Relaxed structures from a DFT study of O on N's site at the threading mixed (a+c) dislocation in GaN (P63mc)

They can include metastable forms and reference structures, such as a clean host or a free molecule. Learned potentials proposed many of the starting structures, and made any amorphous part.

The defect in the dipole's cell (Ga336N335O, charge +1), relaxed in r2SCAN:
672
Lattice="19.2073 -19.3712 2.4399 18.9034 19.3712 -3.2153 0 0 10.3674" pbc="T T T"
N 16.953 11.995 -1.867
N 21.709 9.216 -1.763
N 20.168 11.983 -1.753
N 23.336 11.994 -1.79
N 15.478 14.844 -1.814
N 18.727 14.768 -1.66
Ga 13.673 10.168 -1.552
N 21.921 14.762 -1.636
Ga 28.045 7.447 -1.507
Ga 26.456 10.165 -1.372
N 20.63 17.536 -1.434
N 17.454 17.571 -1.446
Ga 16.884 10.122 -1.275
Ga 15.333 12.952 -1.32
Ga 24.918 7.423 -1.197
Ga 23.305 10.164 -1.18
Ga 24.943 12.92 -1.186
Ga 26.622 4.714 -1.122
Ga 18.539 7.348 -1.138
Ga 21.756 7.381 -1.083
Ga 20.105 10.138 -1.149
Ga 18.566 12.904 -1.129
Ga 21.773 12.914 -1.09
Ga 17.15 15.702 -1.004
Ga 20.333 4.605 -0.907
Ga 23.512 4.639 -0.931
Ga 20.357 15.677 -0.94
Ga 28.592 2.088 -0.79
Ga 25.462 1.907 -0.688
Ga 19.083 18.455 -0.717
Ga 35.337 0.978 -0.633
Ga 32.204 1.266 -0.618
Ga 19.142 1.817 -0.62
Ga 22.304 1.859 -0.625
Ga 30.315 -0.508 -0.486
N 32.564 4.784 -0.378
Ga 21.062 -0.932 -0.291
Ga 24.223 -0.894 -0.315
Ga 27.364 -0.812 -0.329
N 7.082 4.641 -0.28
Ga 12.851 0.535 -0.125
Ga 34.169 3.788 -0.119
N 10.357 4.575 -0.11
N 8.863 7.397 -0.062
Ga 26.216 -3.634 0.028
Ga 9.883 0.841 0.031
Ga 3.568 0.923 0.048
Ga 6.733 0.914 0.038
N 31.312 -4.39 0.118
N 10.525 10.208 0.099
Ga 29.491 -3.552 0.246
N 12.121 7.324 0.221
Ga 16.793 -3.803 0.316
Ga 5.445 3.698 0.262
Ga 8.655 3.665 0.331
N 29.552 4.798 0.267
N 13.723 4.406 0.408
N 27.979 7.471 0.433
N 13.723 10.182 0.421
Ga 7.21 6.47 0.454
Ga 11.928 3.572 0.56
Ga 10.427 6.413 0.641
N 15.328 7.285 0.593
N 26.403 10.184 0.574
N 15.375 12.969 0.648
Ga 31.271 -6.286 0.725
N 12.2 -4.773 0.722
Ga 31.189 4.077 0.712
N 24.891 7.42 0.749
N 16.918 10.124 0.692
Ga 15.398 -6.589 0.83
N 26.593 4.691 0.819
N 18.563 7.333 0.827
N 20.114 10.137 0.827
N 23.279 10.17 0.787
N 18.572 12.916 0.832
N 24.894 12.946 0.764
N 10.639 -7.438 0.881
N 17.126 4.506 0.929
Ga 29.609 6.604 0.882
N 21.758 7.383 0.893
Ga 12.079 9.206 0.866
N 21.749 12.93 0.865
N 33.482 -1.654 0.995
N 23.522 4.626 1.022
Ga 13.669 6.287 1.019
N 17.132 15.727 0.957
N 20.323 15.704 1.017
N 20.361 4.586 1.054
Ga 28.022 9.274 1.058
Ga 13.69 12.06 1.071
N 7.548 -7.388 1.234
Ga 13.845 -4.066 1.182
Ga 33.123 -3.533 1.24
N 28.646 2.008 1.16
Ga 15.269 9.175 1.188
N 19.042 18.494 1.237
Ga 12.276 -6.585 1.331
N 9.223 -4.667 1.264
N 35.357 1.03 1.326
N 32.235 1.344 1.321
N 19.17 1.781 1.34
N 22.335 1.835 1.332
N 25.497 1.874 1.271
Ga 26.509 6.531 1.315
Ga 24.89 9.248 1.338
Ga 16.927 11.986 1.349
N 30.295 -0.528 1.439
N 16.012 1.637 1.353
Ga 28.197 3.836 1.408
Ga 16.942 6.396 1.404
Ga 18.496 9.196 1.401
Ga 21.716 9.231 1.372
Ga 23.341 12.008 1.437
Ga 15.446 14.802 1.397
Ga 10.694 -9.24 1.496
N 6.157 -4.608 1.494
Ga 20.177 6.446 1.548
Ga 23.381 6.476 1.52
Ga 20.154 11.992 1.465
N 11.202 -1.986 1.562
N 24.248 -0.926 1.639
N 27.379 -0.855 1.62
Ga 15.595 3.508 1.583
Ga 18.7 14.752 1.56
Ga 21.902 14.757 1.591
N 8.058 -1.85 1.681
N 14.766 -1.366 1.705
N 17.907 -1.059 1.724
N 21.086 -0.966 1.666
Ga 35.142 -0.853 1.738
Ga 18.804 3.648 1.745
Ga 25.141 3.729 1.686
Ga 9.166 -6.503 1.777
Ga 10.831 -3.824 1.846
N 4.895 -1.832 1.757
N 12.834 0.566 1.804
Ga 21.997 3.694 1.774
N 34.142 3.869 1.814
Ga 17.429 17.539 1.778
Ga 20.601 17.519 1.793
N 23.037 -3.713 1.948
Ga 32.114 -0.578 1.881
N 19.876 -3.752 2.022
N 26.247 -3.674 1.989
N 3.594 0.943 2.003
N 6.758 0.94 1.992
N 9.899 0.882 1.983
Ga 27.16 1.031 1.992
Ga 30.359 1.474 2.027
N 23.07 -14.724 2.122
Ga 7.768 -3.706 2.131
Ga 17.67 0.826 2.105
Ga 20.808 0.906 2.082
Ga 23.973 0.947 2.052
Ga 33.849 2.016 2.125
N 19.9 -14.72 2.189
N 21.625 -6.488 2.19
N 24.819 -6.46 2.173
N 29.518 -3.561 2.194
Ga 14.655 0.574 2.25
N 5.471 3.721 2.22
N 21.631 -11.979 2.269
N 24.829 -11.968 2.252
N 23.271 -9.225 2.261
N 26.489 -9.197 2.321
N 28.06 -6.398 2.326
N 16.772 -3.885 2.253
Ga 4.63 -3.687 2.252
N 8.688 3.699 2.294
N 16.782 -14.654 2.382
N 18.474 -11.967 2.43
N 20.093 -9.247 2.359
N 18.474 -6.54 2.372
Ga 19.558 -1.887 2.441
Ga 22.721 -1.843 2.388
Ga 25.887 -1.793 2.384
Ga 29.054 -1.666 2.361
Ga 12.882 -1.406 2.406
Ga 9.708 -1.003 2.384
Ga 6.522 -0.928 2.449
N 7.234 6.489 2.414
Ga 19.608 -18.448 2.521
Ga 16.394 -2.038 2.532
Ga 3.347 -0.92 2.486
N 11.964 3.597 2.519
N 31.064 3.759 2.527
N 16.935 -9.256 2.617
N 10.466 6.431 2.608
Ga 21.476 -15.681 2.722
N 31.342 -6.291 2.703
Ga 21.495 -4.625 2.691
Ga 24.673 -4.585 2.67
Ga 11.566 1.698 2.716
Ga 2.045 1.85 2.73
Ga 8.387 1.819 2.725
Ga 5.213 1.853 2.709
Ga 18.337 -15.673 2.835
N 15.332 -11.935 2.751
Ga 23.239 -7.372 2.845
N 15.338 -6.56 2.769
Ga 27.932 -4.496 2.799
N 29.542 6.538 2.821
N 12.12 9.199 2.839
Ga 20.062 -12.917 2.94
Ga 23.223 -12.906 2.852
Ga 21.697 -10.153 2.937
Ga 24.875 -10.125 2.912
Ga 26.444 -7.326 2.902
Ga 18.39 -4.686 2.858
Ga 7.101 4.615 2.941
Ga 32.672 4.684 2.87
Ga 28.084 -10.112 3.037
N 13.783 -9.24 3.009
Ga 20.089 -7.411 2.95
N 13.725 -3.78 2.999
N 13.735 6.298 2.998
N 27.963 9.241 3
N 13.719 12.068 3.045
Ga 18.552 -10.162 3.117
Ga 29.678 -7.271 3.139
Ga 10.36 4.532 3.102
Ga 16.938 -12.883 3.176
N 12.2 -11.894 3.199
Ga 16.968 -7.44 3.233
N 33.115 -3.531 3.196
Ga 8.85 7.381 3.154
N 15.311 9.172 3.161
N 12.211 -6.528 3.27
Ga 15.317 -4.722 3.326
N 28.095 3.744 3.346
N 26.444 6.489 3.26
N 24.837 9.227 3.288
Ga 10.488 10.197 3.311
N 16.957 11.993 3.317
Ga 15.413 -10.143 3.445
N 10.633 -9.207 3.438
Ga 31.355 -4.42 3.353
N 16.979 6.382 3.372
Ga 12.077 7.3 3.431
N 18.535 9.191 3.366
O 21.711 9.22 3.412
N 20.179 11.977 3.426
N 23.326 11.991 3.39
N 15.48 14.843 3.369
N 15.537 3.521 3.522
Ga 29.701 4.742 3.512
N 20.179 6.442 3.509
N 23.338 6.46 3.473
N 18.73 14.766 3.523
N 21.921 14.761 3.547
Ga 13.83 -12.802 3.594
N 25.069 3.682 3.633
Ga 13.752 4.415 3.641
Ga 13.673 10.168 3.632
Ga 13.839 -7.445 3.667
N 9.102 -6.464 3.72
N 35.108 -0.813 3.69
N 18.766 3.625 3.704
N 21.946 3.661 3.729
Ga 28.047 7.445 3.677
N 20.63 17.535 3.75
N 17.455 17.57 3.737
N 10.734 -3.74 3.782
N 32.083 -0.564 3.817
Ga 15.288 7.288 3.804
Ga 26.46 10.163 3.812
Ga 12.266 -10.107 3.867
Ga 16.879 10.122 3.91
Ga 15.333 12.951 3.864
Ga 12.35 -4.728 3.968
N 20.755 0.861 4.035
N 23.908 0.897 4.007
N 27.088 0.975 3.952
N 30.291 1.36 3.966
Ga 24.925 7.419 3.995
Ga 23.366 10.197 4.03
Ga 24.946 12.925 4
Ga 10.709 -7.416 4.125
N 7.699 -3.66 4.077
N 17.623 0.788 4.055
N 33.841 2.095 4.073
Ga 17.076 4.551 4.142
Ga 26.623 4.714 4.062
Ga 18.534 7.345 4.054
Ga 21.76 7.306 4.135
Ga 20.043 10.173 4.062
Ga 18.564 12.908 4.056
Ga 21.774 12.92 4.104
N 4.578 -3.652 4.204
Ga 33.464 -1.723 4.216
N 14.618 0.546 4.183
Ga 17.151 15.702 4.18
Ga 20.358 15.678 4.245
N 22.669 -1.892 4.342
N 25.837 -1.848 4.339
N 28.977 -1.757 4.315
N 12.826 -1.33 4.342
N 9.647 -0.952 4.343
Ga 20.329 4.598 4.279
Ga 23.515 4.634 4.256
N 19.508 -1.94 4.396
N 3.297 -0.882 4.44
N 6.463 -0.884 4.405
Ga 28.592 2.088 4.394
N 19.63 -18.42 4.477
Ga 7.579 -7.383 4.475
Ga 9.255 -4.689 4.508
N 16.391 -2.116 4.483
Ga 25.463 1.907 4.497
Ga 19.083 18.455 4.467
N 21.446 -4.664 4.643
N 24.646 -4.619 4.63
Ga 35.336 0.978 4.551
Ga 32.204 1.267 4.566
Ga 15.988 1.706 4.577
Ga 19.142 1.816 4.565
Ga 22.304 1.858 4.559
N 21.494 -15.659 4.675
Ga 6.154 -4.616 4.728
Ga 30.314 -0.507 4.698
N 11.503 1.782 4.673
N 1.997 1.889 4.683
N 5.169 1.891 4.664
N 8.347 1.866 4.681
N 18.343 -15.641 4.784
N 23.234 -12.89 4.806
N 23.221 -7.386 4.8
N 18.314 -4.742 4.803
N 27.923 -4.546 4.77
Ga 11.15 -2.072 4.795
N 32.564 4.784 4.806
N 20.056 -12.901 4.889
N 21.684 -10.15 4.888
N 24.882 -10.121 4.869
N 20.045 -7.429 4.898
N 26.45 -7.342 4.865
Ga 8.027 -1.88 4.908
Ga 14.737 -1.287 4.942
Ga 17.886 -1.002 4.946
Ga 21.062 -0.932 4.893
Ga 24.223 -0.894 4.868
Ga 27.364 -0.812 4.854
N 7.082 4.641 4.903
N 28.111 -10.112 5.003
Ga 4.867 -1.848 4.985
N 16.909 -12.86 5.117
N 18.517 -10.161 5.061
N 29.717 -7.288 5.113
Ga 12.851 0.535 5.059
Ga 34.169 3.788 5.065
N 10.357 4.575 5.073
N 8.863 7.397 5.121
Ga 18.094 -17.504 5.239
N 16.899 -7.471 5.176
Ga 23.013 -3.681 5.175
Ga 26.216 -3.634 5.211
Ga 9.883 0.841 5.215
Ga 3.568 0.923 5.232
Ga 6.733 0.915 5.222
N 15.2 -4.813 5.263
N 31.312 -4.39 5.302
Ga 19.863 -3.715 5.254
N 10.525 10.208 5.283
Ga 19.953 -14.754 5.423
Ga 23.106 -14.75 5.351
N 15.355 -10.16 5.387
Ga 21.624 -6.464 5.422
Ga 24.802 -6.433 5.4
Ga 29.491 -3.552 5.43
Ga 5.444 3.698 5.446
N 12.121 7.324 5.405
N 13.761 -12.844 5.534
Ga 21.661 -11.99 5.502
Ga 24.839 -11.976 5.478
Ga 23.276 -9.215 5.491
Ga 26.474 -9.191 5.543
Ga 28.023 -6.378 5.544
Ga 16.793 -3.803 5.5
Ga 8.655 3.665 5.515
N 29.551 4.798 5.451
Ga 16.858 -14.706 5.623
Ga 20.12 -9.239 5.595
N 13.762 -7.48 5.608
Ga 18.496 -6.512 5.612
N 13.722 4.406 5.591
Ga 7.21 6.47 5.637
N 27.977 7.47 5.617
N 13.724 10.181 5.605
Ga 18.526 -11.986 5.669
Ga 11.927 3.572 5.744
N 12.198 -10.137 5.807
Ga 10.427 6.413 5.825
N 15.329 7.284 5.776
N 26.399 10.181 5.755
N 15.376 12.968 5.832
Ga 16.984 -9.267 5.859
Ga 31.272 -6.286 5.909
N 12.199 -4.774 5.906
Ga 31.189 4.077 5.896
N 24.89 7.418 5.936
N 16.92 10.122 5.874
N 23.268 10.16 5.95
N 24.891 12.942 5.946
Ga 15.4 -11.973 5.992
Ga 15.397 -6.589 6.014
N 26.592 4.69 6.003
N 18.564 7.33 6.013
N 20.121 10.128 5.989
N 18.574 12.913 6.014
N 10.638 -7.439 6.064
N 17.126 4.504 6.113
Ga 29.608 6.603 6.067
N 21.759 7.381 6.058
Ga 12.079 9.206 6.05
N 21.749 12.927 6.052
N 17.133 15.725 6.141
N 33.483 -1.654 6.179
N 20.361 4.584 6.237
N 23.522 4.624 6.205
Ga 13.669 6.287 6.203
Ga 28.02 9.273 6.244
N 20.324 15.703 6.201
Ga 13.843 -9.271 6.252
N 28.646 2.008 6.344
Ga 13.69 12.059 6.254
Ga 12.273 -11.934 6.442
N 7.544 -7.39 6.418
N 9.222 -4.668 6.448
Ga 13.844 -4.067 6.366
Ga 33.124 -3.533 6.424
Ga 15.27 9.174 6.374
N 19.043 18.493 6.421
Ga 12.275 -6.586 6.514
N 35.357 1.029 6.51
N 32.236 1.343 6.505
N 16.012 1.636 6.537
N 19.171 1.78 6.523
N 22.335 1.834 6.516
N 25.497 1.873 6.455
Ga 26.509 6.529 6.503
Ga 24.885 9.245 6.533
Ga 16.928 11.984 6.534
N 30.295 -0.529 6.622
Ga 28.197 3.835 6.593
Ga 16.942 6.395 6.591
Ga 18.498 9.194 6.596
Ga 23.339 12.001 6.63
Ga 15.446 14.802 6.581
Ga 10.693 -9.241 6.681
N 6.155 -4.608 6.677
N 11.202 -1.987 6.746
Ga 20.178 6.444 6.744
Ga 23.381 6.473 6.717
Ga 21.714 9.225 6.653
Ga 20.155 11.987 6.659
Ga 18.7 14.75 6.746
N 21.086 -0.967 6.85
N 24.248 -0.926 6.823
N 27.379 -0.855 6.804
Ga 15.596 3.507 6.768
Ga 21.902 14.756 6.778
N 8.057 -1.85 6.865
N 4.895 -1.832 6.941
N 14.766 -1.367 6.889
N 17.907 -1.059 6.908
Ga 35.142 -0.854 6.921
Ga 18.804 3.647 6.932
Ga 25.141 3.728 6.873
Ga 9.165 -6.504 6.961
Ga 10.83 -3.824 7.03
N 12.834 0.566 6.988
Ga 21.997 3.692 6.961
N 34.142 3.869 6.998
Ga 17.43 17.538 6.962
Ga 20.601 17.518 6.977
N 23.037 -3.714 7.132
Ga 32.114 -0.579 7.065
N 18.045 -17.455 7.193
N 19.876 -3.752 7.205
N 26.247 -3.675 7.173
N 3.594 0.943 7.187
N 6.758 0.94 7.176
N 9.898 0.882 7.166
Ga 23.974 0.946 7.236
Ga 27.16 1.031 7.176
Ga 30.359 1.474 7.211
N 23.07 -14.724 7.305
Ga 7.768 -3.706 7.316
Ga 17.67 0.826 7.289
Ga 20.808 0.905 7.266
Ga 33.85 2.016 7.308
N 19.9 -14.72 7.373
N 24.829 -11.968 7.435
N 23.271 -9.225 7.445
N 21.625 -6.488 7.373
N 24.819 -6.46 7.357
N 16.771 -3.885 7.437
Ga 4.63 -3.685 7.437
N 29.518 -3.561 7.378
Ga 14.655 0.573 7.434
N 5.471 3.721 7.403
N 21.631 -11.979 7.453
N 20.093 -9.247 7.542
N 26.489 -9.197 7.505
N 28.06 -6.398 7.509
Ga 29.055 -1.666 7.545
N 8.688 3.699 7.478
N 16.782 -14.654 7.566
N 18.474 -11.967 7.614
N 18.473 -6.54 7.555
Ga 19.558 -1.888 7.625
Ga 22.721 -1.844 7.572
Ga 25.887 -1.793 7.568
Ga 12.882 -1.406 7.59
Ga 9.708 -1.003 7.568
Ga 6.522 -0.928 7.633
N 7.234 6.489 7.598
Ga 19.607 -18.447 7.705
Ga 16.394 -2.039 7.716
Ga 3.347 -0.92 7.67
N 11.964 3.597 7.703
N 31.064 3.759 7.711
N 16.935 -9.256 7.801
N 10.465 6.431 7.791
Ga 21.476 -15.681 7.905
N 15.332 -11.935 7.934
N 31.342 -6.291 7.887
Ga 21.495 -4.625 7.875
Ga 24.673 -4.585 7.854
Ga 11.566 1.698 7.899
Ga 2.045 1.85 7.914
Ga 8.386 1.818 7.908
Ga 5.213 1.853 7.893
Ga 18.337 -15.673 8.019
Ga 23.223 -12.906 8.035
Ga 23.239 -7.372 8.029
N 15.337 -6.561 7.953
Ga 18.39 -4.686 8.041
Ga 27.932 -4.496 7.983
N 29.542 6.539 8.005
N 12.118 9.199 8.023
Ga 20.062 -12.917 8.123
Ga 21.697 -10.153 8.121
Ga 24.875 -10.125 8.095
Ga 20.089 -7.411 8.134
Ga 26.444 -7.326 8.085
Ga 7.101 4.615 8.125
Ga 32.672 4.684 8.053
Ga 28.084 -10.112 8.22
N 13.783 -9.24 8.192
N 13.725 -3.781 8.183
N 13.735 6.298 8.181
N 27.966 9.243 8.184
N 13.718 12.068 8.228
Ga 18.552 -10.162 8.3
Ga 29.678 -7.271 8.323
Ga 10.36 4.532 8.286
Ga 8.85 7.381 8.338
N 15.307 9.173 8.345
Ga 16.938 -12.883 8.36
N 12.2 -11.895 8.383
Ga 16.968 -7.441 8.417
N 33.115 -3.532 8.379
N 26.445 6.489 8.445
N 12.21 -6.529 8.454
Ga 15.317 -4.722 8.51
Ga 31.355 -4.42 8.537
N 28.095 3.743 8.531
N 24.847 9.234 8.476
Ga 10.488 10.197 8.495
Ga 15.412 -10.143 8.629
N 10.631 -9.208 8.621
N 16.977 6.38 8.556
Ga 12.077 7.3 8.614
N 18.525 9.197 8.554
N 15.537 3.52 8.707
Ga 29.7 4.743 8.695
N 20.18 6.429 8.699
N 23.335 6.45 8.665
Ga 13.83 -12.802 8.778
N 25.069 3.68 8.818
Ga 13.753 4.415 8.825
Ga 13.839 -7.445 8.851
N 9.1 -6.465 8.903
N 35.108 -0.814 8.874
N 18.766 3.622 8.89
N 21.946 3.656 8.914
N 10.733 -3.741 8.965
N 32.083 -0.564 9
Ga 15.289 7.29 8.986
Ga 12.265 -10.107 9.051
N 27.088 0.974 9.136
N 30.291 1.36 9.15
Ga 12.349 -4.728 9.151
N 17.623 0.786 9.239
N 20.755 0.859 9.22
N 23.908 0.895 9.191
Ga 10.708 -7.417 9.309
N 7.698 -3.662 9.261
N 33.842 2.095 9.257
Ga 17.078 4.551 9.325
N 4.578 -3.654 9.387
Ga 33.465 -1.724 9.4
N 14.617 0.546 9.367
N 22.669 -1.893 9.526
N 25.837 -1.848 9.523
N 28.977 -1.757 9.499
N 12.826 -1.33 9.525
N 9.647 -0.953 9.527
N 19.508 -1.94 9.58
N 3.297 -0.882 9.624
N 6.463 -0.885 9.588
N 19.631 -18.42 9.661
Ga 7.578 -7.385 9.66
Ga 9.255 -4.691 9.691
N 16.391 -2.116 9.667
N 21.446 -4.664 9.827
N 24.646 -4.619 9.814
Ga 15.988 1.706 9.76
N 5.169 1.891 9.848
N 21.494 -15.659 9.859
Ga 6.153 -4.618 9.914
N 11.503 1.782 9.857
N 1.997 1.889 9.867
N 8.347 1.865 9.865
N 18.343 -15.641 9.968
N 23.233 -12.89 9.99
N 23.221 -7.387 9.983
N 26.45 -7.342 10.049
N 18.314 -4.742 9.986
N 27.923 -4.546 9.954
Ga 11.15 -2.073 9.979
N 20.055 -12.901 10.073
N 21.684 -10.15 10.072
N 24.882 -10.121 10.053
N 20.045 -7.43 10.081
Ga 8.027 -1.881 10.092
Ga 14.737 -1.287 10.126
Ga 17.886 -1.002 10.13
N 18.517 -10.161 10.245
N 28.111 -10.112 10.186
Ga 4.867 -1.849 10.17
N 16.909 -12.86 10.301
N 29.717 -7.288 10.297
Ga 18.094 -17.504 10.423
N 16.9 -7.471 10.359
N 15.2 -4.813 10.447
Ga 19.863 -3.715 10.438
Ga 23.013 -3.682 10.359
Ga 23.106 -14.75 10.535
Ga 19.953 -14.754 10.607
N 15.356 -10.16 10.57
Ga 21.624 -6.464 10.606
Ga 24.802 -6.433 10.583
N 13.761 -12.844 10.718
Ga 21.661 -11.99 10.686
Ga 24.839 -11.977 10.661
Ga 23.276 -9.215 10.675
Ga 26.474 -9.191 10.726
Ga 28.023 -6.378 10.728
Ga 16.858 -14.706 10.807
Ga 20.12 -9.239 10.779
N 13.763 -7.48 10.791
Ga 18.496 -6.512 10.796
Ga 18.526 -11.986 10.853
N 12.2 -10.137 10.99
Ga 16.984 -9.267 11.042
Ga 15.4 -11.973 11.176
Ga 13.844 -9.27 11.436
Ga 12.273 -11.934 11.626
N 18.045 -17.456 12.377
